Relaxed structures: Ti4Mn3Rh

Superlattices of Ti4Mn3Rh and Zr4Mn3Rh were built with (001) interfaces. Each has n planes of Ti and then n of Zr, and n was varied. Each stands free: its atoms and lattice relaxed, so the two kinds of layer share one in-plane lattice. The two pure crystals are given unstrained, in the same structure.

Ti4Mn3Rh (P4/mmm), relaxed in r2SCAN-L (VASP):
{"group": "P4/mmm", "cell": {"a": 2.992, "c": 12.058}, "sites": [["Mn", "1c", 0.5, 0.5, 0], ["Mn", "2h", 0.5, 0.5, 0.2473], ["Rh", "1d", 0.5, 0.5, 0.5], ["Ti", "2g", 0, 0, 0.1225], ["Ti", "2g", 0, 0, 0.3631]]}

Ti4Mn3Rh (P4/mmm), relaxed in OFR2 (VASP):
{"group": "P4/mmm", "cell": {"a": 2.971, "c": 11.974}, "sites": [["Mn", "1c", 0.5, 0.5, 0], ["Mn", "2h", 0.5, 0.5, 0.2482], ["Rh", "1d", 0.5, 0.5, 0.5], ["Ti", "2g", 0, 0, 0.1228], ["Ti", "2g", 0, 0, 0.3637]]}

Zr2Ti2Mn3Rh (P4mm), 2 + 2 superlattice, spin-polarized, relaxed in PBEsol (VASP):
{"group": "P4mm", "cell": {"a": 3.067, "c": 12.375}, "sites": [["Mn", "1b", 0.5, 0.5, 0.2475], ["Mn", "1b", 0.5, 0.5, 0.7516], ["Mn", "1b", 0.5, 0.5, 0.9837], ["Rh", "1b", 0.5, 0.5, 0.5152], ["Ti", "1a", 0, 0, 0.6418], ["Ti", "1a", 0, 0, 0.8703], ["Zr", "1a", 0, 0, 0.1174], ["Zr", "1a", 0, 0, 0.3725]]}

Zr2Ti2Mn3Rh (P4/mmm), 4 + 4 superlattice, spin-polarized, relaxed in PBEsol (VASP) (doubtful: it relaxed to a cell whose proportions differ from the given one's by over 8%):
{"group": "P4/mmm", "cell": {"a": 3.067, "c": 24.74}, "sites": [["Mn", "2h", 0.5, 0.5, 0.1333], ["Mn", "2h", 0.5, 0.5, 0.2652], ["Mn", "2h", 0.5, 0.5, 0.381], ["Rh", "1c", 0.5, 0.5, 0], ["Rh", "1d", 0.5, 0.5, 0.5], ["Ti", "2g", 0, 0, 0.3217], ["Ti", "2g", 0, 0, 0.4362], ["Zr", "2g", 0, 0, 0.071], ["Zr", "2g", 0, 0, 0.1982]]}

Zr4Mn3Rh (P4/mmm), spin-polarized, relaxed in PBEsol (VASP):
{"group": "P4/mmm", "cell": {"a": 3.171, "c": 12.722}, "sites": [["Mn", "1c", 0.5, 0.5, 0], ["Mn", "2h", 0.5, 0.5, 0.2491], ["Rh", "1d", 0.5, 0.5, 0.5], ["Zr", "2g", 0, 0, 0.1244], ["Zr", "2g", 0, 0, 0.3673]]}
